Relaxed surfaces of Nb6I13F (Cmc21)

Miller indices refer to the conventional cell with roughly a = 14.9 Å, b = 14.4 Å, c = 12.8 Å. A slab's termination, or an adsorbate's site, needn't be the most stable one. Unless it was free, the lattice is the bulk crystal's, which may come from another functional.

A (010) slab with CO added as an adsorbate (1 C, 4 F, 52 I, 24 Nb and 1 O atoms), relaxed in r2SCAN+rVV10 with the first 40 atoms held:
82
Lattice="12.8263 0 0 0 14.823 0 0 0 28.7689" pbc="T T F"
I 6.224 1.901 6.119
I 6.224 12.922 6.119
I 0.198 5.568 6.18
I 0.198 9.255 6.18
I 3.325 3.947 7.423
I 3.325 10.876 7.423
I 3.052 0 7.466
Nb 7.269 0 7.928
F 2.596 7.412 7.956
Nb 11.877 7.412 8.017
I 9.453 1.801 8.086
I 9.767 5.555 8.1
I 9.767 9.268 8.1
I 9.453 13.022 8.086
Nb 5.046 1.605 8.659
Nb 1.355 5.913 8.703
Nb 1.355 8.91 8.703
Nb 5.046 13.218 8.659
I 0.048 3.536 9.476
I 6.465 3.873 9.527
I 6.465 10.95 9.527
I 0.048 11.287 9.476
Nb 7.769 1.498 10.281
Nb 11.455 5.808 10.319
Nb 11.455 9.015 10.319
Nb 7.769 13.325 10.281
I 3.366 1.857 10.874
I 3.02 5.605 10.9
I 3.02 9.218 10.9
I 3.366 12.966 10.874
Nb 5.465 0 10.957
F 9.019 0 11.033
Nb 0.849 7.412 11.053
I 9.439 7.412 11.49
I 9.719 3.487 11.571
I 9.719 11.336 11.571
I 6.613 1.807 12.805
I 6.613 13.016 12.805
I 12.617 5.544 12.866
I 12.617 9.279 12.866
I 0.216 1.806 13.432
I 6.206 5.532 13.386
I 6.208 9.292 13.387
I 0.217 13.016 13.432
I 3.323 3.497 14.682
I 3.324 11.326 14.681
I 3.06 7.412 14.789
Nb 7.339 7.412 15.117
F 2.624 -0.001 15.202
Nb 11.895 -0.001 15.281
I 9.794 1.853 15.362
I 9.463 5.593 15.365
I 9.465 9.228 15.367
I 9.794 12.967 15.362
Nb 1.373 1.496 15.953
Nb 5.096 5.853 15.972
Nb 5.096 8.97 15.972
Nb 1.373 13.325 15.953
I 0.065 3.868 16.704
I 0.065 10.952 16.703
I 6.474 3.55 16.784
I 6.475 11.273 16.783
Nb 7.749 5.94 17.538
Nb 7.748 8.884 17.538
Nb 11.474 1.602 17.576
Nb 11.474 13.218 17.576
I 3.057 1.79 18.148
I 3.336 5.498 18.108
I 3.333 9.322 18.107
I 3.057 13.03 18.149
Nb 0.866 -0.001 18.304
F 9.006 7.412 18.297
Nb 5.368 7.412 18.474
I 9.769 3.96 18.808
I 9.771 10.86 18.811
I 9.479 14.821 18.771
I 12.653 1.903 20.115
I 6.723 5.508 20.103
I 6.719 9.32 20.101
I 12.653 12.918 20.115
C 4.276 7.411 20.348
O 3.704 7.41 21.329

A (010) slab with CO added as an adsorbate (1 C, 4 F, 52 I, 24 Nb and 1 O atoms), relaxed in r2SCAN+rVV10 with the first 40 atoms held:
82
Lattice="12.8263 0 0 0 14.823 0 0 0 28.7689" pbc="T T F"
I 6.224 1.901 6.119
I 6.224 12.922 6.119
I 0.198 5.568 6.18
I 0.198 9.255 6.18
I 3.325 3.947 7.423
I 3.325 10.876 7.423
I 3.052 0 7.466
Nb 7.269 0 7.928
F 2.596 7.412 7.956
Nb 11.877 7.412 8.017
I 9.453 1.801 8.086
I 9.767 5.555 8.1
I 9.767 9.268 8.1
I 9.453 13.022 8.086
Nb 5.046 1.605 8.659
Nb 1.355 5.913 8.703
Nb 1.355 8.91 8.703
Nb 5.046 13.218 8.659
I 0.048 3.536 9.476
I 6.465 3.873 9.527
I 6.465 10.95 9.527
I 0.048 11.287 9.476
Nb 7.769 1.498 10.281
Nb 11.455 5.808 10.319
Nb 11.455 9.015 10.319
Nb 7.769 13.325 10.281
I 3.366 1.857 10.874
I 3.02 5.605 10.9
I 3.02 9.218 10.9
I 3.366 12.966 10.874
Nb 5.465 0 10.957
F 9.019 0 11.033
Nb 0.849 7.412 11.053
I 9.439 7.412 11.49
I 9.719 3.487 11.571
I 9.719 11.336 11.571
I 6.613 1.807 12.805
I 6.613 13.016 12.805
I 12.617 5.544 12.866
I 12.617 9.279 12.866
I 0.205 1.805 13.446
I 6.198 5.545 13.394
I 6.198 9.278 13.394
I 0.205 13.017 13.447
I 3.31 3.487 14.685
I 3.309 11.335 14.685
I 3.02 7.411 14.78
F 2.613 -0.001 15.216
Nb 7.26 7.411 15.206
Nb 11.884 0 15.296
I 9.786 1.858 15.379
I 9.428 5.604 15.351
I 9.428 9.219 15.352
I 9.785 12.965 15.38
Nb 5.042 5.808 15.943
Nb 5.041 9.015 15.943
Nb 1.363 1.496 15.969
Nb 1.362 13.327 15.969
I 0.06 3.867 16.719
I 0.058 10.955 16.72
I 6.465 3.537 16.783
I 6.464 11.286 16.783
O 12.161 7.412 17.395
Nb 11.467 1.603 17.593
Nb 7.772 5.913 17.552
Nb 7.772 8.91 17.552
Nb 11.466 13.22 17.593
I 3.046 1.8 18.163
I 3.355 5.556 18.164
Nb 5.467 7.411 18.242
I 3.355 9.266 18.165
I 3.045 13.022 18.163
Nb 0.861 0 18.322
F 9.019 7.412 18.297
C 12.41 7.404 18.495
I 9.47 0.001 18.787
I 9.756 3.962 18.828
I 9.754 10.862 18.829
I 12.645 1.904 20.13
I 6.621 5.569 20.078
I 6.62 9.254 20.078
I 12.644 12.92 20.131

A (010) slab (4 F, 52 I and 24 Nb atoms), relaxed in HSE06+D4 with the first 40 atoms held:
80
Lattice="12.8263 0 0 0 14.823 0 0 0 28.7689" pbc="T T F"
I 6.224 1.901 6.119
I 6.224 12.922 6.119
I 0.198 5.568 6.18
I 0.198 9.255 6.18
I 3.325 3.947 7.423
I 3.325 10.876 7.423
I 3.052 0 7.466
Nb 7.269 0 7.928
F 2.596 7.412 7.956
Nb 11.877 7.412 8.017
I 9.453 1.801 8.086
I 9.767 5.555 8.1
I 9.767 9.268 8.1
I 9.453 13.022 8.086
Nb 5.046 1.605 8.659
Nb 1.355 5.913 8.703
Nb 1.355 8.91 8.703
Nb 5.046 13.218 8.659
I 0.048 3.536 9.476
I 6.465 3.873 9.527
I 6.465 10.95 9.527
I 0.048 11.287 9.476
Nb 7.769 1.498 10.281
Nb 11.455 5.808 10.319
Nb 11.455 9.015 10.319
Nb 7.769 13.325 10.281
I 3.366 1.857 10.874
I 3.02 5.605 10.9
I 3.02 9.218 10.9
I 3.366 12.966 10.874
Nb 5.465 0 10.957
F 9.019 0 11.033
Nb 0.849 7.412 11.053
I 9.439 7.412 11.49
I 9.719 3.487 11.571
I 9.719 11.336 11.571
I 6.613 1.807 12.805
I 6.613 13.016 12.805
I 12.617 5.544 12.866
I 12.617 9.279 12.866
I 6.169 5.554 13.349
I 6.169 9.269 13.349
I 0.241 1.802 13.4
I 0.241 13.021 13.4
I 3.303 3.51 14.668
I 3.303 11.313 14.668
I 3.037 7.412 14.75
Nb 7.254 7.412 15.119
F 2.619 0 15.176
Nb 11.903 0 15.201
I 9.826 1.85 15.275
I 9.395 5.606 15.251
I 9.395 9.217 15.251
I 9.826 12.973 15.275
Nb 1.362 1.485 15.913
Nb 5.051 5.824 15.886
Nb 5.051 8.999 15.886
Nb 1.362 13.338 15.913
I 6.467 3.567 16.697
I 0.058 3.841 16.651
I 0.058 10.982 16.651
I 6.467 11.256 16.697
Nb 7.774 5.925 17.448
Nb 7.774 8.898 17.448
Nb 11.469 1.586 17.483
Nb 11.469 13.237 17.483
I 3.004 1.799 18.112
I 3.4 5.561 18.102
I 3.4 9.262 18.102
I 3.004 13.024 18.112
Nb 0.846 0 18.246
Nb 5.489 7.412 18.169
F 9.024 7.412 18.18
I 9.468 0 18.64
I 9.737 3.926 18.685
I 9.737 10.897 18.685
I 12.596 1.887 20.017
I 6.658 5.576 19.965
I 6.658 9.247 19.965
I 12.596 12.936 20.017

A (010) slab with CO added as an adsorbate (1 C, 4 F, 52 I, 24 Nb and 1 O atoms), relaxed in HSE06+D4 with the first 40 atoms held:
82
Lattice="12.8263 0 0 0 14.823 0 0 0 28.7689" pbc="T T F"
I 6.224 1.901 6.119
I 6.224 12.922 6.119
I 0.198 5.568 6.18
I 0.198 9.255 6.18
I 3.325 3.947 7.423
I 3.325 10.876 7.423
I 3.052 0 7.466
Nb 7.269 0 7.928
F 2.596 7.412 7.956
Nb 11.877 7.412 8.017
I 9.453 1.801 8.086
I 9.767 5.555 8.1
I 9.767 9.268 8.1
I 9.453 13.022 8.086
Nb 5.046 1.605 8.659
Nb 1.355 5.913 8.703
Nb 1.355 8.91 8.703
Nb 5.046 13.218 8.659
I 0.048 3.536 9.476
I 6.465 3.873 9.527
I 6.465 10.95 9.527
I 0.048 11.287 9.476
Nb 7.769 1.498 10.281
Nb 11.455 5.808 10.319
Nb 11.455 9.015 10.319
Nb 7.769 13.325 10.281
I 3.366 1.857 10.874
I 3.02 5.605 10.9
I 3.02 9.218 10.9
I 3.366 12.966 10.874
Nb 5.465 0 10.957
F 9.019 0 11.033
Nb 0.849 7.412 11.053
I 9.439 7.412 11.49
I 9.719 3.487 11.571
I 9.719 11.336 11.571
I 6.613 1.807 12.805
I 6.613 13.016 12.805
I 12.617 5.544 12.866
I 12.617 9.279 12.866
I 6.162 5.541 13.349
I 6.163 9.282 13.349
I 0.249 1.802 13.395
I 0.25 13.02 13.395
I 3.311 3.514 14.676
I 3.313 11.31 14.676
I 3.062 7.412 14.772
Nb 7.313 7.411 15.044
F 2.627 0 15.176
Nb 11.91 -0.001 15.196
I 9.83 1.846 15.265
I 9.415 5.593 15.264
I 9.416 9.227 15.264
I 9.832 12.974 15.265
Nb 1.369 1.485 15.908
Nb 5.094 5.867 15.922
Nb 5.095 8.956 15.922
Nb 1.369 13.337 15.908
I 0.061 3.838 16.643
I 0.062 10.983 16.643
I 6.468 3.58 16.708
I 6.469 11.242 16.708
Nb 7.746 5.95 17.441
Nb 7.746 8.871 17.441
Nb 11.47 1.586 17.475
Nb 11.471 13.235 17.475
I 3.005 1.792 18.113
I 3.37 5.508 18.057
I 3.37 9.315 18.057
I 3.006 13.031 18.113
Nb 0.843 0 18.241
F 9.012 7.411 18.182
Nb 5.393 7.411 18.392
I 9.47 14.821 18.63
I 9.751 3.936 18.669
I 9.753 10.884 18.67
I 12.594 1.887 20.012
I 6.748 5.516 19.99
I 6.749 9.306 19.99
I 12.595 12.935 20.012
C 4.325 7.412 20.285
O 3.776 7.413 21.272
